Relaxed structures: Tl2TiFCl4

In Tl2TiFCl4, one Cl atom in 16 was replaced by S, Se or Br. All runs used one cell of 32 atoms, in which the atoms and the lattice relaxed.

Tl2TiFCl4 (P4/mmm), spin-polarized, relaxed in PBEsol:
{"group": "P4/mmm", "cell": {"a": 7.32, "c": 3.919}, "sites": [["Cl", "4j", 0.2322, 0.2322, 0], ["F", "1b", 0, 0, 0.5], ["Ti", "1a", 0, 0, 0], ["Tl", "2e", 0, 0.5, 0.5]]}

S substituting for Cl in Tl2TiFCl4 (P4/mmm), 1 in 16, spin-polarized, relaxed in HSE06:
{"group": "Imm2", "cell": {"a": 10.635, "b": 15.822, "c": 10.827}, "sites": [["Cl", "2a", 0, 0, 0.7798], ["Cl", "2b", 0, 0.5, 0.2242], ["Cl", "2b", 0, 0.5, 0.7758], ["Cl", "4c", 0.2219, 0, 0.9978], ["Cl", "4c", 0.2287, 0.5, 0.9997], ["Cl", "4d", 0, 0.2497, 0.2239], ["Cl", "4d", 0, 0.2512, 0.7749], ["Cl", "8e", 0.2283, 0.2493, 0.9992], ["F", "4d", 0, 0.1249, 0.9995], ["F", "4d", 0, 0.3749, 0.0001], ["S", "2a", 0, 0, 0.2186], ["Ti", "2a", 0, 0, 0.0203], ["Ti", "2b", 0, 0.5, 0.0002], ["Ti", "4d", 0, 0.2497, 0.9996], ["Tl", "8e", 0.2436, 0.1249, 0.7459], ["Tl", "8e", 0.2458, 0.1246, 0.2524]]}

S substituting for Cl in Tl2TiFCl4 (P4/mmm), 1 in 16, spin-polarized, relaxed in PBEsol:
{"group": "Imm2", "cell": {"a": 10.301, "b": 15.657, "c": 10.411}, "sites": [["Cl", "2a", 0, 0, 0.772], ["Cl", "2b", 0, 0.5, 0.2295], ["Cl", "2b", 0, 0.5, 0.7718], ["Cl", "4c", 0.232, 0, 0.9971], ["Cl", "4c", 0.2324, 0.5, 0.0013], ["Cl", "4d", 0, 0.25, 0.2283], ["Cl", "4d", 0, 0.251, 0.7693], ["Cl", "8e", 0.2327, 0.2499, 0.9992], ["F", "4d", 0, 0.1258, 0.9982], ["F", "4d", 0, 0.3747, 0], ["S", "2a", 0, 0, 0.2294], ["Ti", "2a", 0, 0, 0.0169], ["Ti", "2b", 0, 0.5, 0.0002], ["Ti", "4d", 0, 0.2503, 0.9981], ["Tl", "8e", 0.2396, 0.1216, 0.2503], ["Tl", "8e", 0.2442, 0.1251, 0.7493]]}

S substituting for Cl in Tl2TiFCl4 (P4/mmm), 1 in 16, spin-polarized, relaxed in r2SCAN:
{"group": "Imm2", "cell": {"a": 10.491, "b": 15.757, "c": 10.652}, "sites": [["Cl", "2a", 0, 0, 0.2245], ["Cl", "2b", 0, 0.5, 0.2277], ["Cl", "2b", 0, 0.5, 0.7717], ["Cl", "4c", 0.2259, 0, 0.0024], ["Cl", "4c", 0.2319, 0.5, 0.9999], ["Cl", "4d", 0, 0.2497, 0.7726], ["Cl", "4d", 0, 0.2518, 0.229], ["Cl", "8e", 0.2316, 0.2494, 0.0008], ["F", "4d", 0, 0.1252, 0.0014], ["F", "4d", 0, 0.375, 0.9999], ["S", "2a", 0, 0, 0.777], ["Ti", "2a", 0, 0, 0.9803], ["Ti", "2b", 0, 0.5, 0.9996], ["Ti", "4d", 0, 0.2497, 0.0006], ["Tl", "8e", 0.2443, 0.1249, 0.2536], ["Tl", "8e", 0.2463, 0.1246, 0.7475]]}

Se substituting for Cl in Tl2TiFCl4 (P4/mmm), 1 in 16, spin-polarized, relaxed in HSE06:
{"group": "Imm2", "cell": {"a": 10.695, "b": 15.829, "c": 10.832}, "sites": [["Cl", "2a", 0, 0, 0.7812], ["Cl", "2b", 0, 0.5, 0.2236], ["Cl", "2b", 0, 0.5, 0.7753], ["Cl", "4c", 0.2205, 0, 0.9976], ["Cl", "4c", 0.2272, 0.5, 0.9996], ["Cl", "4d", 0, 0.2496, 0.7747], ["Cl", "4d", 0, 0.2505, 0.2233], ["Cl", "8e", 0.2272, 0.2494, 0.9989], ["F", "4d", 0, 0.1247, 0.9999], ["F", "4d", 0, 0.375, 0.9989], ["Se", "2a", 0, 0, 0.2308], ["Ti", "2a", 0, 0, 0.0183], ["Ti", "2b", 0, 0.5, 0.9998], ["Ti", "4d", 0, 0.2497, 0.9993], ["Tl", "8e", 0.2445, 0.1252, 0.7452], ["Tl", "8e", 0.2477, 0.1253, 0.252]]}

Se substituting for Cl in Tl2TiFCl4 (P4/mmm), 1 in 16, spin-polarized, relaxed in PBEsol:
{"group": "Imm2", "cell": {"a": 10.372, "b": 15.66, "c": 10.406}, "sites": [["Cl", "2a", 0, 0, 0.7723], ["Cl", "2b", 0, 0.5, 0.2292], ["Cl", "2b", 0, 0.5, 0.7712], ["Cl", "4c", 0.2305, 0.5, 0.0013], ["Cl", "4c", 0.2305, 0, 0.9967], ["Cl", "4d", 0, 0.2493, 0.7691], ["Cl", "4d", 0, 0.2506, 0.2277], ["Cl", "8e", 0.2311, 0.2501, 0.9987], ["F", "4d", 0, 0.1257, 0.9987], ["F", "4d", 0, 0.3747, 0.9989], ["Se", "2a", 0, 0, 0.2421], ["Ti", "2a", 0, 0, 0.0149], ["Ti", "2b", 0, 0.5, 0.9997], ["Ti", "4d", 0, 0.2502, 0.9979], ["Tl", "8e", 0.2425, 0.123, 0.2498], ["Tl", "8e", 0.245, 0.1251, 0.749]]}

Se substituting for Cl in Tl2TiFCl4 (P4/mmm), 1 in 16, spin-polarized, relaxed in r2SCAN:
{"group": "Imm2", "cell": {"a": 10.554, "b": 15.761, "c": 10.645}, "sites": [["Cl", "2a", 0, 0, 0.7762], ["Cl", "2b", 0, 0.5, 0.2278], ["Cl", "2b", 0, 0.5, 0.7715], ["Cl", "4c", 0.2245, 0, 0.9974], ["Cl", "4c", 0.2301, 0.5, 0.9999], ["Cl", "4d", 0, 0.2501, 0.7706], ["Cl", "4d", 0, 0.2504, 0.227], ["Cl", "8e", 0.2303, 0.2495, 0.9988], ["F", "4d", 0, 0.1251, 0.999], ["F", "4d", 0, 0.375, 0.9989], ["Se", "2a", 0, 0, 0.2352], ["Ti", "2a", 0, 0, 0.0181], ["Ti", "2b", 0, 0.5, 0], ["Ti", "4d", 0, 0.2497, 0.9992], ["Tl", "8e", 0.245, 0.125, 0.7462], ["Tl", "8e", 0.2489, 0.1257, 0.2518]]}

Br substituting for Cl in Tl2TiFCl4 (P4/mmm), 1 in 16, spin-polarized, relaxed in HSE06:
{"group": "Imm2", "cell": {"a": 10.828, "b": 15.848, "c": 10.744}, "sites": [["Br", "2a", 0, 0, 0.7583], ["Cl", "2a", 0, 0, 0.2264], ["Cl", "2b", 0, 0.5, 0.2269], ["Cl", "2b", 0, 0.5, 0.7746], ["Cl", "4c", 0.224, 0.5, 0.0004], ["Cl", "4c", 0.2242, 0, 0.0007], ["Cl", "4d", 0, 0.2483, 0.2262], ["Cl", "4d", 0, 0.251, 0.7744], ["Cl", "8e", 0.2244, 0.25, 0.0005], ["F", "4d", 0, 0.1247, 0.9993], ["F", "4d", 0, 0.375, 0.0013], ["Ti", "2a", 0, 0, 0.0016], ["Ti", "2b", 0, 0.5, 0.0005], ["Ti", "4d", 0, 0.2499, 0.0001], ["Tl", "8e", 0.2469, 0.374, 0.2505], ["Tl", "8e", 0.2491, 0.375, 0.7507]]}

Br substituting for Cl in Tl2TiFCl4 (P4/mmm), 1 in 16, spin-polarized, relaxed in PBEsol:
{"group": "Imm2", "cell": {"a": 10.429, "b": 15.68, "c": 10.353}, "sites": [["Br", "2a", 0, 0, 0.7519], ["Cl", "2a", 0, 0, 0.233], ["Cl", "2b", 0, 0.5, 0.2328], ["Cl", "2b", 0, 0.5, 0.7685], ["Cl", "4c", 0.2301, 0.5, 0.0002], ["Cl", "4c", 0.2305, 0, 0.0005], ["Cl", "4d", 0, 0.2483, 0.2323], ["Cl", "4d", 0, 0.2508, 0.7684], ["Cl", "8e", 0.2305, 0.25, 0.0005], ["F", "4d", 0, 0.1248, 0.9995], ["F", "4d", 0, 0.3749, 0.0012], ["Ti", "2a", 0, 0, 0.0015], ["Ti", "2b", 0, 0.5, 0.0005], ["Ti", "4d", 0, 0.25, 0.0001], ["Tl", "8e", 0.2471, 0.3738, 0.2507], ["Tl", "8e", 0.2496, 0.3753, 0.7505]]}

Br substituting for Cl in Tl2TiFCl4 (P4/mmm), 1 in 16, spin-polarized, relaxed in r2SCAN:
{"group": "Imm2", "cell": {"a": 10.668, "b": 15.775, "c": 10.576}, "sites": [["Br", "2a", 0, 0, 0.2453], ["Cl", "2a", 0, 0, 0.7702], ["Cl", "2b", 0, 0.5, 0.2291], ["Cl", "2b", 0, 0.5, 0.7692], ["Cl", "4c", 0.2275, 0.5, 0.9995], ["Cl", "4c", 0.2276, 0, 0.9994], ["Cl", "4d", 0, 0.2479, 0.7701], ["Cl", "4d", 0, 0.2509, 0.2292], ["Cl", "8e", 0.2279, 0.25, 0.9995], ["F", "4d", 0, 0.1247, 0.0008], ["F", "4d", 0, 0.3749, 0.9985], ["Ti", "2a", 0, 0, 0.9987], ["Ti", "2b", 0, 0.5, 0.9994], ["Ti", "4d", 0, 0.2499, 0], ["Tl", "8e", 0.2462, 0.3737, 0.7495], ["Tl", "8e", 0.249, 0.3752, 0.2492]]}
